Relaxed structures: P63mc ZnS(10-10) [4H polytype] on Pmn21 Cu3AsS4(010)

2 cells of ZnS(10-10) on 2 of Cu3AsS4(010), with [1-210] along [100]; the film is strained by −1.7% and −3.4% in the plane and +2.2% along its normal. The learned potential PET-MAD placed the film on the substrate, for up to three pairs of terminations. DFT then relaxed up to 6 Å on each side of the interface, with the rest of the substrate held and the rest of the film rigid, and the same atoms of each slab alone.

The interface (16 As, 48 Cu, 112 S and 48 Zn atoms), relaxed in r2SCAN+rVV10:
224
Lattice="0 7.3351 0 -12.2147 0 0 0 0 60.48" pbc="T T F"
S -11.546 1.859 7.763
S -5.438 1.859 7.763
S -11.544 5.47 7.765
S -5.437 5.47 7.765
Cu -9.489 1.772 8.481
Cu -3.382 1.772 8.481
Cu -9.488 5.554 8.481
Cu -3.381 5.554 8.481
S -8.39 3.664 8.74
S -2.282 3.664 8.74
As -6.136 3.664 8.847
As -0.029 3.664 8.847
Cu -12.137 7.332 8.973
Cu -6.029 7.332 8.973
S -8.333 7.331 9.08
S -2.226 7.331 9.08
Cu -9.183 3.666 10.915
Cu -3.075 3.666 10.915
S -11.462 3.672 10.967
S -5.355 3.672 10.967
S -11.416 7.334 11.144
S -5.309 7.334 11.144
As -9.173 7.333 11.159
As -3.065 7.333 11.159
Cu -6.151 1.872 12.084
Cu -0.043 1.872 12.084
Cu -6.153 5.469 12.089
Cu -0.045 5.469 12.089
S -8.408 1.86 12.151
S -2.3 1.86 12.151
S -8.411 5.471 12.151
S -2.304 5.471 12.151
S -11.461 1.839 14.216
S -5.354 1.839 14.216
S -11.461 5.497 14.216
S -5.354 5.497 14.216
Cu -9.205 1.821 14.275
Cu -3.098 1.821 14.275
Cu -9.205 5.515 14.275
Cu -3.098 5.515 14.275
As -12.213 3.668 15.286
S -8.344 3.668 15.259
As -6.106 3.668 15.286
S -2.236 3.668 15.259
S -8.382 0 15.367
Cu -6.113 0 15.361
S -2.275 0 15.367
Cu -0.006 0 15.361
S -11.436 3.668 17.376
Cu -9.167 3.668 17.382
S -5.329 3.668 17.376
Cu -3.06 3.668 17.382
S -11.397 0 17.484
As -9.159 0 17.457
S -5.29 0 17.484
As -3.052 0 17.457
S -8.408 1.829 18.527
Cu -6.151 1.847 18.468
S -2.3 1.829 18.527
Cu -0.044 1.847 18.468
S -8.408 5.506 18.527
Cu -6.151 5.488 18.468
S -2.3 5.506 18.527
Cu -0.044 5.488 18.468
S -11.461 1.839 20.599
S -5.354 1.839 20.599
S -11.461 5.497 20.599
S -5.354 5.497 20.599
Cu -9.205 1.821 20.658
Cu -3.098 1.821 20.658
Cu -9.205 5.515 20.658
Cu -3.098 5.515 20.658
S -8.344 3.668 21.642
S -2.236 3.668 21.642
S -8.382 0 21.75
Cu -6.113 0 21.743
S -2.275 0 21.75
Cu -0.006 0 21.743
As -12.213 3.668 21.669
As -6.106 3.668 21.669
As -9.159 0 23.84
As -3.052 0 23.84
S -11.436 3.668 23.759
Cu -9.167 3.668 23.765
S -5.329 3.668 23.759
Cu -3.06 3.668 23.765
S -11.397 0 23.867
S -5.29 0 23.867
S -8.408 1.829 24.91
Cu -6.151 1.847 24.851
S -2.3 1.829 24.91
Cu -0.044 1.847 24.851
S -8.408 5.506 24.91
Cu -6.151 5.488 24.851
S -2.3 5.506 24.91
Cu -0.044 5.488 24.851
S -11.465 1.808 26.995
Cu -9.209 1.822 27.046
S -5.35 1.835 26.965
Cu -3.099 1.801 27.039
S -11.466 5.526 26.995
Cu -9.21 5.511 27.045
S -5.351 5.497 26.965
Cu -3.099 5.533 27.039
S -8.335 3.667 28.003
As -6.104 3.666 28.047
S -2.261 3.667 27.982
As -0.003 3.667 28.02
S -2.255 -0.001 28.143
S -8.401 7.334 28.119
Cu -6.148 7.334 28.052
Cu -12.189 0 28.255
S -11.305 3.667 30.094
Cu -3.142 3.668 30.073
As -3.144 0.001 30.19
Cu -9.007 3.669 30.193
S -5.385 3.667 30.154
S -5.348 7.334 30.174
As -9.04 0.001 30.283
S -11.317 0 30.389
Cu -0.172 1.855 30.698
Cu -0.172 5.479 30.698
Cu -6.202 1.81 31.231
S -2.282 1.884 31.209
Cu -6.202 5.524 31.233
S -2.283 5.453 31.209
S -8.444 1.816 31.36
S -8.445 5.521 31.36
S -5.356 1.843 33.349
S -5.357 5.486 33.349
Zn -3.124 1.816 33.436
Zn -3.124 5.517 33.436
S -8.445 3.666 34.389
S -8.454 7.334 34.431
Zn -6.186 3.664 34.491
S -2.24 3.666 34.494
Zn -6.2 7.332 34.45
S -2.236 7.334 34.53
Zn -0.094 3.662 35.047
Zn -0.072 7.329 35.025
Zn -8.86 1.84 35.637
Zn -8.859 5.493 35.637
S -11.287 1.831 35.76
S -11.287 5.493 35.76
S -5.311 3.665 36.69
Zn -3.043 3.667 36.743
S -5.314 7.333 36.672
Zn -3.048 -0.001 36.762
S -8.312 1.842 37.904
Zn -6.016 1.825 37.886
S -2.21 1.836 37.884
S -8.312 5.505 37.903
Zn -6.016 5.505 37.886
S -2.21 5.497 37.884
Zn -12.125 1.824 37.951
Zn -12.125 5.492 37.951
Zn -9.053 0.008 39.054
S -11.355 3.658 39.075
Zn -9.053 3.676 39.054
S -11.355 7.325 39.075
S -5.247 1.824 40.08
Zn -2.946 1.839 40.103
S -5.247 5.492 40.08
Zn -2.946 5.507 40.103
S -8.299 0.008 41.248
S -8.299 3.675 41.248
S -2.192 0.006 41.271
Zn -12.107 3.655 41.266
Zn -5.999 3.656 41.251
S -2.192 3.673 41.271
Zn -12.107 7.322 41.266
Zn -5.999 7.323 41.251
S -11.355 1.824 42.437
Zn -9.053 1.842 42.415
S -11.355 5.491 42.437
Zn -9.053 5.509 42.415
S -5.247 3.658 43.441
S -5.247 7.325 43.441
Zn -2.946 0.006 43.464
Zn -2.946 3.673 43.464
Zn -12.107 1.821 44.627
S -8.299 1.841 44.609
Zn -5.999 1.822 44.612
S -2.192 1.839 44.632
Zn -12.107 5.489 44.627
S -8.299 5.509 44.609
Zn -5.999 5.489 44.612
S -2.192 5.507 44.632
Zn -9.053 0.008 45.776
S -11.355 3.658 45.798
Zn -9.053 3.676 45.776
S -11.355 7.325 45.798
S -5.247 1.824 46.802
Zn -2.946 1.839 46.825
S -5.247 5.492 46.802
Zn -2.946 5.507 46.825
Zn -6.033 3.658 47.901
Zn -6.033 7.326 47.901
S -2.198 0.004 47.973
Zn -12.108 3.663 48.008
S -8.328 3.667 47.991
S -2.198 3.671 47.973
Zn -12.108 7.33 48.008
S -8.328 7.334 47.991
Zn -9.19 1.833 49.087
Zn -9.19 5.501 49.087
S -11.453 1.829 49.261
S -11.453 5.497 49.261
S -5.179 3.663 50.078
S -5.179 7.331 50.078
Zn -2.72 3.662 50.239
Zn -2.72 7.329 50.239
Zn -6.198 1.829 50.752
Zn -6.198 5.497 50.752
S -8.336 1.832 51.364
S -8.336 5.499 51.364
S -2.378 1.828 51.474
S -2.378 5.495 51.474
Zn -0.119 1.825 51.594
Zn -0.119 5.492 51.594
Zn -9.522 3.666 51.986
Zn -9.522 7.334 51.986
S -11.53 3.659 52.734
S -11.53 7.326 52.734

The strained slab of P63mc ZnS(10-10) [4H polytype] alone (48 S and 48 Zn atoms), relaxed in r2SCAN+rVV10:
96
Lattice="0 7.3351 0 -12.2147 0 0 0 0 33.6" pbc="T T F"
S -5.416 1.828 6.982
S -5.416 5.496 6.983
Zn -3.414 1.832 7.758
Zn -3.414 5.499 7.758
Zn -6.222 3.662 8.121
Zn -6.221 7.33 8.122
S -8.478 3.665 8.257
S -8.477 7.333 8.257
S -2.23 3.665 8.38
S -2.23 7.332 8.38
Zn -0.086 3.662 8.972
Zn -0.086 7.329 8.972
Zn -8.818 1.831 9.496
Zn -8.818 5.499 9.496
S -11.279 1.828 9.649
S -11.279 5.495 9.649
S -5.334 3.664 10.472
S -5.334 7.332 10.472
Zn -3.081 3.666 10.664
Zn -3.081 7.334 10.663
Zn -5.997 1.831 11.719
Zn -5.997 5.498 11.719
Zn -12.122 1.825 11.826
S -8.3 1.84 11.771
S -2.21 1.833 11.753
Zn -12.122 5.492 11.826
S -8.3 5.508 11.771
S -2.21 5.5 11.753
Zn -9.049 0.009 12.915
S -11.351 3.658 12.937
Zn -9.049 3.676 12.915
S -11.351 7.326 12.937
S -5.244 1.825 13.942
S -5.244 5.492 13.942
Zn -2.942 1.84 13.965
Zn -2.942 5.508 13.965
S -8.295 0.008 15.11
S -2.188 0.006 15.132
Zn -12.103 3.655 15.127
S -8.295 3.676 15.11
Zn -5.995 3.656 15.112
S -2.188 3.674 15.132
Zn -12.103 7.323 15.127
Zn -5.995 7.324 15.112
S -11.351 1.825 16.298
Zn -9.049 1.842 16.277
S -11.351 5.492 16.298
Zn -9.049 5.51 16.277
Zn -2.942 0.006 17.326
S -5.244 3.659 17.303
Zn -2.942 3.674 17.326
S -5.244 7.326 17.303
Zn -12.103 1.822 18.488
S -8.295 1.842 18.471
Zn -5.995 1.822 18.473
S -2.188 1.84 18.493
Zn -12.103 5.489 18.488
S -8.295 5.51 18.471
Zn -5.995 5.49 18.473
S -2.188 5.508 18.493
Zn -9.049 0.009 19.638
Zn -9.049 3.676 19.638
S -11.351 3.658 19.659
S -11.351 7.326 19.659
S -5.244 1.825 20.664
Zn -2.942 1.84 20.687
S -5.244 5.492 20.664
Zn -2.942 5.508 20.687
S -2.194 0.004 21.834
Zn -6.029 3.659 21.762
S -2.194 3.672 21.834
Zn -6.029 7.326 21.762
S -8.324 0 21.853
Zn -12.104 3.664 21.869
S -8.324 3.667 21.853
Zn -12.104 7.331 21.869
Zn -9.187 1.834 22.949
Zn -9.187 5.501 22.949
S -11.449 1.83 23.122
S -11.449 5.497 23.122
S -5.175 3.664 23.94
S -5.175 7.331 23.94
Zn -2.717 3.662 24.101
Zn -2.717 7.33 24.101
Zn -6.194 1.83 24.613
Zn -6.194 5.497 24.613
S -8.333 1.832 25.225
S -8.333 5.5 25.225
S -2.374 1.828 25.335
S -2.374 5.496 25.335
Zn -0.115 1.825 25.455
Zn -0.115 5.493 25.455
Zn -9.518 -0.001 25.847
Zn -9.518 3.667 25.847
S -11.526 3.659 26.596
S -11.526 7.327 26.596
